Relaxed structures from a DFT study of these cases:
- a Ge dangling bond (backed by three Ge) with added F near the interface of nitrided GeO2 on Ge(001)
- a Ge dangling bond (backed by three Ge) near the interface of nitrided GeO2 on Ge(001)

They can include metastable forms and reference structures, such as a clean host or a free molecule. Learned potentials proposed many of the starting structures, and made any amorphous part.

A periodic cell (FGe125H4N8O56, net moment 1 μB), relaxed in r2SCAN:
194
Lattice="11.3532 0 0 0 11.3532 0 0.4159 -0.037 28.0251" pbc="T T T"
O 5.49 0.068 0.143
O 5.667 5.431 0.142
O 0.137 6.198 0.191
Ge 4.505 10.057 0.749
Ge 1.179 0.948 0.833
Ge 6.937 6.535 0.762
Ge 10.645 10.605 0.928
Ge 9.542 3.579 1.025
Ge 4.454 4.399 0.962
Ge 1.505 7.08 1.003
Ge 7.698 1.935 1.174
Ge 5.874 8.433 2.008
Ge 0.143 2.739 2.18
Ge 8.615 5.534 2.233
Ge 0.156 8.691 2.22
Ge 2.934 11.267 2.219
Ge 8.795 0.076 2.294
Ge 5.791 2.846 2.341
Ge 2.945 5.675 2.365
Ge 10.069 7.103 3.534
Ge 7.329 9.821 3.467
Ge 4.366 1.345 3.626
Ge 1.508 4.181 3.627
Ge 4.444 7.156 3.639
Ge 10.141 1.445 3.803
Ge 7.202 4.261 3.785
Ge 1.597 9.912 3.764
Ge 5.838 11.182 4.889
Ge 2.921 2.773 5.035
Ge 0.113 5.657 5.006
Ge 8.679 8.483 5.026
Ge 5.824 5.731 5.124
Ge 3.022 8.486 5.123
Ge 0.183 -0.005 5.163
Ge 8.645 2.84 5.161
Ge 7.238 1.213 6.341
Ge 4.313 4.267 6.413
Ge 10.081 4.285 6.533
Ge 1.573 7.034 6.479
Ge 7.258 7.144 6.531
Ge 4.445 9.923 6.498
Ge 10.096 9.903 6.509
Ge 1.581 1.409 6.571
Ge 5.465 2.422 7.487
Ge 2.972 5.639 7.944
Ge 8.798 5.839 7.92
Ge 0.215 8.514 7.894
Ge 3.009 11.317 7.93
Ge 8.661 11.326 7.92
Ge 0.152 2.857 7.95
Ge 5.839 8.532 7.96
F 6.891 3.45 8.302
Ge 1.618 9.894 9.338
Ge 4.382 1.364 9.371
Ge 10.071 1.434 9.363
Ge 1.569 4.245 9.391
Ge 4.403 7.088 9.36
Ge 10.193 7.182 9.374
Ge 7.277 9.931 9.372
Ge 7.607 4.629 9.634
Ge 0.172 11.306 10.718
Ge 5.862 0.007 10.762
Ge 3.001 2.811 10.775
Ge 0.189 5.709 10.791
Ge 5.81 5.705 10.832
Ge 3.006 8.499 10.824
Ge 8.704 8.523 10.783
Ge 8.723 2.892 10.863
Ge 1.614 1.33 12.163
Ge 7.187 1.498 12.182
Ge 4.43 4.202 12.21
Ge 7.293 7.115 12.223
Ge 4.489 9.936 12.216
Ge 10.134 9.917 12.197
Ge 10.126 4.35 12.25
Ge 1.588 7.074 12.273
Ge 8.674 0.076 13.452
Ge 11.514 2.791 13.466
Ge 3.041 5.602 13.625
Ge 5.765 2.809 13.732
Ge 8.698 5.771 13.719
Ge 5.907 8.516 13.654
Ge 11.477 8.466 13.702
Ge 3.079 11.329 13.651
Ge 10.05 1.468 14.885
Ge 1.55 4.098 14.901
Ge 7.359 10.057 14.938
Ge 7.28 4.248 15.022
Ge 4.467 7.057 15.022
Ge 1.642 9.893 15.011
Ge 4.376 1.366 15.269
Ge 9.997 7.216 15.321
Ge 11.561 0.094 16.176
Ge 0.339 5.688 16.266
Ge 8.726 2.87 16.369
Ge 6.02 5.795 16.428
Ge 2.757 8.136 16.37
Ge 2.53 2.544 16.543
Ge 9.052 9.279 16.532
Ge 5.973 11.282 16.527
O 1.688 6.764 16.589
O 7.228 7.034 16.919
N 1.211 1.338 17.217
H 9.656 3.715 17.23
N 10.454 10.327 17.21
O 4.948 10.171 17.474
Ge 7.24 1.597 17.806
O 11.535 4.766 17.808
N 2.97 3.629 18.027
O 5.405 5.264 18.004
O 5.703 2.473 18.087
O 3.175 8.227 18.08
N 8.067 9.403 18.129
Ge 7.318 7.786 18.519
Ge 4.702 3.789 18.628
Ge 4.544 9.033 18.747
Ge 11.101 9.627 18.802
O 1.379 10.255 18.83
Ge 1.538 0.654 18.866
Ge 1.562 4.46 18.87
O 11.209 7.883 18.863
O 5.736 7.858 19.213
O 3.204 0.967 19.277
N 8.205 1.137 19.351
O 8.39 6.857 19.496
Ge 8.429 10.627 19.511
O 1.894 6.003 19.611
O 8.537 4.028 19.823
O 10.029 10.18 20.086
O 0.405 0.96 20.155
Ge 0.486 6.885 20.168
O 1.003 3.584 20.266
O 4.139 9.727 20.285
O 4.815 3.814 20.378
Ge 3.908 0.043 20.593
Ge 8.866 5.593 20.568
O 7.189 10.118 20.616
Ge 8.453 2.459 20.659
O 5.4 0.895 20.848
O 10.579 5.844 20.826
Ge 11.631 2.337 21.209
Ge 5.394 2.546 21.446
O 1.128 7.892 21.429
O 9.929 2.42 21.626
O 7.105 2.696 21.803
O 2.866 0.133 21.976
O 7.99 5.684 22.089
Ge 7.285 9.992 22.352
O 8.21 8.503 22.539
O 1.215 2.27 22.702
O 4.209 2.593 22.759
O 5.704 7.339 22.946
Ge 2.793 1.555 22.996
Ge 7.435 7.038 23.046
H 5.909 10.036 22.967
O 8.334 11.279 22.968
Ge 1.498 7.449 23.071
O 1.629 5.672 23.245
O 3.053 8.13 23.512
O 11.525 8.267 23.889
Ge 4.474 7.345 24.183
O 2.991 0.875 24.585
O 4.182 5.654 24.56
Ge 8.592 0.025 24.7
Ge 2.513 5.145 24.702
O 7.722 6.856 24.738
O 9.409 1.528 25.085
O 2.602 3.47 25.205
H 7.149 4.071 25.231
Ge 11.068 9.359 25.171
O 9.39 9.878 25.177
O 0.462 10.954 25.161
O 6.955 -0.029 25.397
N 8.11 4.179 25.532
O 10.351 5.863 25.645
O 4.913 8.204 25.652
Ge 2.038 0.016 25.777
O 1.795 6.27 25.824
Ge 8.607 5.873 25.856
O 5.042 1.954 26.137
O 2.608 9.763 26.128
Ge 8.894 2.736 26.275
Ge 3.422 2.563 26.527
Ge 11.611 6.636 26.552
O 11.336 8.377 26.608
Ge 6.349 0.937 26.737
Ge 3.882 8.856 26.93
N 2.247 1.244 27.112
O 10.21 3.39 27.255
N 7.758 1.851 27.384
O 8.354 6.764 27.351
H 10.462 10.313 27.581
O 3.677 3.726 27.816
O 3.119 7.544 27.821

A periodic cell (FGe125H4N8O56, net moment 1 μB), relaxed in r2SCAN:
194
Lattice="11.3532 0 0 0 11.3532 0 0.4159 -0.037 28.0251" pbc="T T T"
O 5.51 0.043 0.149
O 5.664 5.463 0.162
O 0.135 6.195 0.197
Ge 1.187 0.948 0.844
Ge 6.944 6.562 0.775
Ge 4.511 10.05 0.771
Ge 10.651 10.596 0.924
Ge 9.559 3.575 1.039
Ge 4.463 4.402 0.961
Ge 1.508 7.068 1.008
Ge 7.71 1.928 1.185
Ge 5.881 8.456 2.064
Ge 0.171 2.741 2.202
Ge 8.625 5.54 2.225
Ge 0.167 8.69 2.226
Ge 2.945 11.276 2.235
Ge 8.799 0.057 2.297
Ge 5.799 2.849 2.342
Ge 2.952 5.667 2.375
Ge 10.077 7.103 3.524
Ge 7.309 9.877 3.536
Ge 4.382 1.352 3.642
Ge 1.536 4.183 3.664
Ge 4.437 7.148 3.65
Ge 10.152 1.428 3.784
Ge 7.207 4.271 3.771
Ge 1.604 9.916 3.77
Ge 0.109 5.659 5.025
Ge 8.681 8.481 5.027
Ge 5.878 11.3 5.013
Ge 2.972 2.779 5.083
Ge 8.675 2.843 5.12
Ge 5.816 5.726 5.139
Ge 3.033 8.499 5.141
Ge 0.19 -0.006 5.181
Ge 7.274 1.383 6.496
Ge 4.376 4.242 6.487
Ge 10.071 4.264 6.531
Ge 1.575 7.035 6.466
Ge 7.262 7.138 6.522
Ge 4.464 9.931 6.501
Ge 10.097 9.878 6.502
Ge 1.603 1.405 6.577
Ge 5.804 2.811 7.888
F 8.669 2.812 7.948
Ge 2.984 5.652 7.944
Ge 8.674 5.717 7.931
Ge 0.184 8.469 7.907
Ge 3.03 11.316 7.943
Ge 8.681 11.3 7.928
Ge 0.177 2.849 7.955
Ge 5.837 8.518 7.969
Ge 4.414 1.406 9.333
Ge 10.057 1.439 9.348
Ge 7.256 4.237 9.28
Ge 10.104 7.104 9.344
Ge 1.606 9.878 9.337
Ge 1.591 4.236 9.379
Ge 4.413 7.072 9.374
Ge 7.277 9.919 9.366
Ge 0.172 11.308 10.723
Ge 5.85 0.009 10.755
Ge 3.01 2.797 10.785
Ge 8.628 2.888 10.794
Ge 5.857 5.635 10.768
Ge 0.161 5.68 10.768
Ge 3.002 8.488 10.825
Ge 8.693 8.503 10.785
Ge 1.611 1.319 12.157
Ge 7.186 1.48 12.18
Ge 4.436 4.212 12.186
Ge 10.053 4.326 12.186
Ge 1.564 7.051 12.241
Ge 7.272 7.076 12.183
Ge 4.481 9.93 12.199
Ge 10.138 9.898 12.18
Ge 11.474 2.787 13.431
Ge 8.671 0.049 13.456
Ge 3.022 5.587 13.611
Ge 5.897 8.489 13.63
Ge 5.76 2.807 13.724
Ge 8.686 5.765 13.704
Ge 11.473 8.45 13.697
Ge 3.08 11.33 13.655
Ge 10.039 1.46 14.872
Ge 1.519 4.091 14.871
Ge 7.342 10.028 14.925
Ge 7.278 4.243 15.012
Ge 4.451 7.039 14.998
Ge 1.641 9.881 14.994
Ge 4.379 1.365 15.258
Ge 9.988 7.205 15.302
Ge 11.56 0.088 16.167
Ge 0.332 5.684 16.266
Ge 8.723 2.866 16.365
Ge 6.013 5.793 16.42
Ge 2.755 8.129 16.369
Ge 2.521 2.546 16.526
Ge 9.047 9.274 16.531
Ge 5.973 11.274 16.523
O 1.671 6.769 16.593
O 7.197 7.054 16.906
N 1.218 1.327 17.203
H 9.656 3.706 17.228
N 10.456 10.318 17.2
O 4.948 10.169 17.478
Ge 7.24 1.592 17.801
O 11.531 4.757 17.803
N 2.962 3.626 18.014
O 5.396 5.262 17.996
O 5.703 2.47 18.077
O 3.184 8.212 18.076
N 8.069 9.399 18.131
Ge 7.314 7.783 18.515
Ge 4.697 3.783 18.617
Ge 4.545 9.028 18.748
Ge 11.101 9.625 18.798
O 1.38 10.252 18.819
Ge 1.543 0.652 18.856
Ge 1.557 4.454 18.867
O 11.21 7.882 18.867
O 5.74 7.86 19.227
O 3.205 0.966 19.275
N 8.204 1.133 19.347
O 8.396 6.831 19.458
Ge 8.428 10.624 19.512
O 1.89 6 19.603
O 8.546 4.021 19.821
O 0.405 0.962 20.14
O 10.032 10.182 20.082
Ge 0.487 6.883 20.171
O 1.001 3.586 20.268
O 4.128 9.723 20.282
O 4.808 3.805 20.367
Ge 3.906 0.04 20.593
Ge 8.865 5.591 20.561
O 7.193 10.117 20.622
Ge 8.455 2.453 20.656
O 5.4 0.889 20.843
O 10.575 5.849 20.829
Ge 11.633 2.33 21.206
Ge 5.392 2.541 21.439
O 1.138 7.885 21.432
O 9.931 2.408 21.623
O 7.103 2.693 21.795
O 2.866 0.129 21.976
O 7.975 5.688 22.072
Ge 7.29 9.993 22.359
O 8.21 8.5 22.539
O 1.217 2.262 22.699
O 4.21 2.588 22.755
Ge 2.795 1.55 22.999
Ge 7.43 7.036 23.043
O 5.7 7.343 22.95
H 5.914 10.038 22.972
O 8.341 11.279 22.972
Ge 1.502 7.444 23.076
O 1.637 5.666 23.246
O 3.051 8.129 23.526
O 11.525 8.26 23.889
Ge 4.476 7.346 24.195
O 2.997 0.869 24.588
O 4.185 5.654 24.57
Ge 8.599 0.03 24.705
Ge 2.518 5.138 24.706
O 7.72 6.848 24.733
O 9.41 1.537 25.087
O 2.613 3.46 25.201
Ge 11.074 9.356 25.171
O 9.399 9.882 25.178
O 0.475 10.948 25.159
H 7.131 4.07 25.298
O 6.963 -0.028 25.4
N 8.1 4.183 25.57
O 10.341 5.859 25.662
O 4.917 8.204 25.662
Ge 2.046 0.013 25.786
O 1.789 6.255 25.827
Ge 8.597 5.881 25.872
O 2.618 9.765 26.148
O 5.047 1.942 26.157
Ge 8.901 2.736 26.291
Ge 3.427 2.562 26.534
Ge 11.609 6.63 26.557
O 11.341 8.372 26.607
Ge 6.359 0.926 26.75
Ge 3.889 8.85 26.947
N 2.248 1.245 27.12
O 10.226 3.376 27.269
O 8.333 6.804 27.346
N 7.769 1.84 27.396
H 10.487 10.316 27.568
O 3.687 3.744 27.804
O 3.114 7.531 27.819

A periodic cell (FGe125H4N8O56, net moment 1 μB), relaxed in r2SCAN:
194
Lattice="11.3532 0 0 0 11.3532 0 0.4159 -0.037 28.0251" pbc="T T T"
O 5.48 0.054 0.13
O 5.622 5.472 0.144
O 0.108 6.2 0.176
Ge 4.479 10.057 0.745
Ge 1.16 0.954 0.833
Ge 6.906 6.561 0.766
Ge 10.622 10.606 0.917
Ge 9.522 3.589 1.009
Ge 4.429 4.411 0.956
Ge 1.481 7.077 0.983
Ge 7.681 1.95 1.161
Ge 5.855 8.472 2.03
Ge 0.123 2.749 2.173
Ge 8.595 5.543 2.206
Ge 0.145 8.695 2.202
Ge 2.922 11.279 2.214
Ge 8.772 0.092 2.275
Ge 5.775 2.86 2.327
Ge 2.912 5.678 2.356
Ge 10.048 7.106 3.502
Ge 7.287 9.907 3.494
Ge 4.353 1.362 3.622
Ge 1.486 4.182 3.629
Ge 4.406 7.166 3.617
Ge 10.126 1.439 3.791
Ge 7.186 4.276 3.771
Ge 1.582 9.918 3.752
Ge 2.908 2.776 5.027
Ge 0.095 5.668 5
Ge 8.674 8.535 4.959
Ge 5.849 11.302 4.985
Ge 8.648 2.852 5.135
Ge 5.784 5.748 5.092
Ge 3.01 8.504 5.117
Ge 0.171 -0.005 5.159
Ge 4.291 4.264 6.395
Ge 7.228 7.221 6.424
Ge 7.236 1.381 6.478
Ge 10.056 4.285 6.517
Ge 1.55 7.04 6.461
Ge 4.439 9.943 6.492
Ge 10.068 9.898 6.487
Ge 1.562 1.419 6.564
Ge 5.697 2.817 7.765
Ge 8.663 5.831 7.808
Ge 2.963 5.652 7.917
Ge 0.163 8.477 7.877
Ge 5.83 8.539 7.942
Ge 3.016 11.338 7.92
Ge 8.677 11.34 7.913
Ge 0.13 2.849 7.954
Ge 6.937 4.557 8.956
Ge 4.417 1.411 9.331
Ge 10.103 7.103 9.342
Ge 1.67 9.809 9.308
Ge 10.226 1.255 9.377
Ge 1.579 4.229 9.369
Ge 4.429 7.051 9.355
Ge 7.282 9.932 9.35
F 8.239 3.312 9.562
Ge 5.851 -0.004 10.733
Ge 3.003 2.788 10.765
Ge 5.851 5.649 10.831
Ge 0.182 5.686 10.751
Ge 3.043 8.457 10.83
Ge 8.704 8.515 10.76
Ge 0.296 11.185 10.754
Ge 9.031 2.508 11.134
Ge 1.64 1.306 12.181
Ge 7.156 1.426 12.23
Ge 4.426 4.178 12.199
Ge 7.322 7.09 12.198
Ge 4.492 9.925 12.213
Ge 10.148 9.873 12.202
Ge 10.125 4.37 12.257
Ge 1.577 7.051 12.256
Ge 8.683 0.018 13.489
Ge 11.516 2.777 13.46
Ge 3.043 5.585 13.613
Ge 5.923 8.488 13.624
Ge 5.772 2.812 13.746
Ge 8.719 5.791 13.732
Ge 11.487 8.437 13.716
Ge 3.112 11.327 13.671
Ge 10.063 1.447 14.888
Ge 1.565 4.079 14.896
Ge 7.306 4.249 15.021
Ge 4.479 7.041 15.001
Ge 1.658 9.879 15.008
Ge 7.378 9.983 14.962
Ge 4.409 1.353 15.287
Ge 10.017 7.205 15.358
Ge 11.588 0.089 16.182
Ge 0.369 5.675 16.269
Ge 8.748 2.865 16.368
Ge 6.039 5.796 16.422
Ge 2.78 8.123 16.362
Ge 2.559 2.54 16.544
Ge 6.013 11.266 16.531
O 1.741 6.726 16.587
Ge 9.095 9.273 16.56
O 7.22 7.059 16.913
N 1.245 1.332 17.214
H 9.682 3.711 17.223
N 10.477 10.349 17.239
O 4.965 10.201 17.503
Ge 7.267 1.592 17.81
O 11.56 4.752 17.811
N 2.994 3.629 18.026
O 5.428 5.259 17.998
O 5.725 2.464 18.083
O 3.196 8.232 18.07
N 8.091 9.405 18.143
Ge 7.327 7.793 18.521
Ge 4.728 3.784 18.625
Ge 4.556 9.04 18.752
Ge 11.124 9.638 18.827
Ge 1.555 0.663 18.872
Ge 1.588 4.459 18.875
O 11.226 7.891 18.859
O 1.403 10.263 18.86
O 5.748 7.864 19.223
O 3.212 0.986 19.302
N 8.224 1.137 19.36
O 8.402 6.844 19.475
Ge 8.446 10.627 19.525
O 1.907 6.011 19.606
O 8.539 4.026 19.825
O 0.395 0.985 20.133
O 10.043 10.176 20.11
Ge 0.493 6.884 20.163
O 1.041 3.596 20.284
O 4.137 9.726 20.289
O 4.837 3.809 20.375
Ge 3.916 0.042 20.605
Ge 8.87 5.593 20.565
O 7.19 10.117 20.611
Ge 8.464 2.46 20.667
O 10.584 5.841 20.817
O 5.411 0.888 20.862
Ge 11.642 2.348 21.209
O 1.123 7.896 21.425
Ge 5.404 2.542 21.452
O 9.942 2.438 21.631
O 7.115 2.693 21.811
O 2.875 0.127 21.988
O 7.987 5.692 22.081
Ge 7.27 9.996 22.348
O 8.193 8.506 22.538
O 1.22 2.262 22.704
O 4.214 2.594 22.759
O 5.683 7.335 22.931
Ge 2.799 1.554 23.002
Ge 7.415 7.039 23.037
H 5.892 10.038 22.957
O 8.32 11.285 22.957
Ge 1.486 7.453 23.068
O 1.621 5.674 23.232
O 3.037 8.136 23.513
O 11.509 8.27 23.881
Ge 4.461 7.349 24.178
O 2.989 0.878 24.594
O 4.165 5.661 24.565
Ge 8.575 0.039 24.689
Ge 2.496 5.147 24.695
O 7.683 6.859 24.733
O 9.385 1.548 25.063
O 0.452 10.961 25.15
O 2.589 3.471 25.197
Ge 11.053 9.368 25.16
O 9.377 9.893 25.166
H 7.1 4.082 25.28
O 6.936 -0.019 25.379
N 8.069 4.193 25.552
O 10.31 5.873 25.643
O 4.9 8.215 25.642
Ge 2.024 0.019 25.778
O 1.76 6.27 25.807
Ge 8.567 5.889 25.862
O 5.028 1.963 26.146
O 2.587 9.765 26.133
Ge 8.873 2.745 26.267
Ge 3.403 2.567 26.525
Ge 11.58 6.641 26.538
O 11.313 8.383 26.596
Ge 6.333 0.934 26.731
Ge 3.864 8.852 26.924
N 2.226 1.25 27.112
O 10.199 3.389 27.241
O 8.309 6.798 27.345
N 7.748 1.842 27.372
H 10.441 10.318 27.568
O 3.653 3.738 27.808
O 3.099 7.53 27.799

A periodic cell (FGe125H4N8O56, charge +1), relaxed in r2SCAN:
194
Lattice="11.3532 0 0 0 11.3532 0 0.4159 -0.037 28.0251" pbc="T T T"
O 5.686 5.383 0.132
O 5.533 0.051 0.161
O 0.15 6.183 0.191
Ge 6.95 6.496 0.74
Ge 4.527 10.046 0.738
Ge 1.221 0.927 0.828
Ge 10.688 10.577 0.915
Ge 9.575 3.566 1.036
Ge 4.471 4.365 0.96
Ge 1.525 7.049 0.997
Ge 7.733 1.913 1.176
Ge 5.88 8.393 1.976
Ge 0.212 2.735 2.158
Ge 8.624 5.513 2.235
Ge 0.193 8.668 2.218
Ge 2.976 11.261 2.229
Ge 8.829 0.041 2.274
Ge 5.825 2.825 2.34
Ge 2.969 5.651 2.364
Ge 7.367 9.75 3.416
Ge 10.098 7.071 3.517
Ge 4.423 1.333 3.647
Ge 4.458 7.136 3.632
Ge 10.22 1.412 3.744
Ge 1.577 4.145 3.661
Ge 7.206 4.244 3.796
Ge 1.633 9.898 3.757
Ge 5.898 11.113 4.85
Ge 0.151 5.643 5.004
Ge 8.709 8.447 5.015
Ge 3 2.752 5.109
Ge 8.766 2.854 5.084
Ge 5.833 5.735 5.139
Ge 3.057 8.493 5.128
Ge 0.226 11.334 5.159
Ge 7.6 0.997 6.118
Ge 10.113 4.285 6.536
Ge 4.283 4.367 6.487
Ge 1.554 7.071 6.468
Ge 7.269 7.139 6.527
Ge 4.485 9.926 6.512
Ge 10.131 9.868 6.484
Ge 1.589 1.407 6.587
F 6.169 1.916 6.979
Ge 3.04 -0.006 7.935
Ge 8.689 5.721 7.92
Ge 0.18 8.481 7.915
Ge 0.163 2.858 7.965
Ge 2.912 5.721 7.981
Ge 5.843 8.515 7.972
Ge 8.742 11.266 7.962
Ge 5.467 3.172 8.237
Ge 1.614 9.9 9.342
Ge 10.083 1.44 9.383
Ge 1.545 4.264 9.417
Ge 7.272 4.342 9.369
Ge 4.397 7.105 9.403
Ge 10.097 7.12 9.366
Ge 7.242 9.943 9.381
Ge 4.309 1.419 9.467
Ge 0.174 11.312 10.745
Ge 5.835 0.035 10.784
Ge 8.623 2.888 10.785
Ge 5.828 5.694 10.831
Ge 11.495 5.715 10.799
Ge 8.67 8.527 10.786
Ge 2.917 2.832 10.871
Ge 2.989 8.517 10.852
Ge 1.549 1.339 12.23
Ge 7.173 1.501 12.197
Ge 4.408 4.232 12.228
Ge 10.035 4.347 12.197
Ge 7.269 7.12 12.23
Ge 10.114 9.913 12.196
Ge 4.46 9.956 12.233
Ge 1.552 7.079 12.276
Ge 8.659 0.077 13.461
Ge 11.42 2.81 13.468
Ge 3.008 5.621 13.642
Ge 3.056 -0.004 13.681
Ge 5.745 2.825 13.74
Ge 8.67 5.778 13.723
Ge 5.879 8.523 13.657
Ge 11.456 8.475 13.711
Ge 10.007 1.474 14.908
Ge 1.491 4.113 14.886
Ge 7.334 10.061 14.94
Ge 7.256 4.261 15.034
Ge 4.438 7.076 15.032
Ge 1.617 9.902 15.023
Ge 4.359 1.386 15.284
Ge 9.972 7.227 15.328
Ge 11.539 0.11 16.182
Ge 0.314 5.706 16.278
Ge 8.69 2.879 16.388
Ge 5.997 5.813 16.433
Ge 2.735 8.153 16.386
Ge 2.499 2.565 16.533
Ge 9.03 9.293 16.539
Ge 5.952 11.289 16.536
O 1.684 6.761 16.574
O 7.205 7.051 16.918
N 1.195 1.352 17.213
H 9.637 3.716 17.24
N 10.436 10.336 17.21
O 4.925 10.153 17.448
Ge 7.211 1.605 17.824
O 11.508 4.777 17.811
N 2.942 3.642 18.017
O 5.375 5.277 18.002
O 5.674 2.486 18.073
O 3.15 8.233 18.094
N 8.048 9.414 18.134
Ge 7.302 7.795 18.524
Ge 4.674 3.8 18.626
Ge 4.526 9.038 18.749
Ge 11.09 9.641 18.804
O 1.366 10.272 18.816
Ge 1.529 0.671 18.864
Ge 1.537 4.467 18.873
O 11.206 7.898 18.863
O 5.719 7.864 19.215
O 3.197 0.978 19.269
N 8.186 1.146 19.359
O 8.381 6.859 19.485
Ge 8.415 10.636 19.519
O 1.884 6.012 19.599
O 8.537 4.034 19.82
O 10.019 10.193 20.087
O 0.397 0.973 20.154
Ge 0.484 6.899 20.167
O 0.989 3.596 20.274
O 4.133 9.743 20.282
O 4.794 3.822 20.374
Ge 3.901 0.059 20.59
Ge 8.864 5.601 20.562
O 7.182 10.123 20.629
Ge 8.444 2.47 20.666
O 5.392 0.911 20.842
O 10.575 5.861 20.823
Ge 11.621 2.344 21.216
Ge 5.381 2.56 21.445
O 1.142 7.891 21.432
O 9.919 2.422 21.633
O 7.092 2.713 21.804
O 2.858 0.143 21.972
O 7.993 5.687 22.085
Ge 7.29 9.994 22.364
O 8.22 8.508 22.545
O 1.207 2.274 22.709
O 4.2 2.603 22.762
O 5.717 7.342 22.946
Ge 2.787 1.562 22.995
Ge 7.447 7.039 23.044
H 5.917 10.04 22.985
O 8.346 11.277 22.98
Ge 1.513 7.435 23.069
O 1.643 5.659 23.255
O 3.061 8.121 23.522
O 11.534 8.234 23.897
Ge 4.488 7.335 24.181
O 2.996 0.876 24.585
O 4.203 5.644 24.559
Ge 8.615 0.008 24.71
Ge 2.535 5.136 24.706
O 7.739 6.844 24.736
O 9.444 1.5 25.112
O 2.62 3.461 25.217
H 7.201 4.042 25.161
Ge 11.081 9.336 25.168
O 9.405 9.857 25.186
O 0.477 10.931 25.15
O 6.982 11.309 25.416
N 8.145 4.157 25.51
O 10.378 5.845 25.636
O 4.929 8.189 25.655
Ge 2.05 -0.005 25.766
Ge 8.633 5.851 25.835
O 1.828 6.253 25.845
O 5.059 1.929 26.147
O 2.615 9.743 26.134
Ge 8.918 2.725 26.277
Ge 3.437 2.538 26.523
Ge 11.631 6.621 26.545
O 11.353 8.36 26.611
Ge 6.374 0.926 26.748
Ge 3.896 8.842 26.924
N 2.266 1.215 27.11
O 10.223 3.393 27.268
O 8.383 6.721 27.347
N 7.773 1.858 27.395
H 10.51 10.298 27.566
O 3.685 3.677 27.841
O 3.162 7.534 27.85
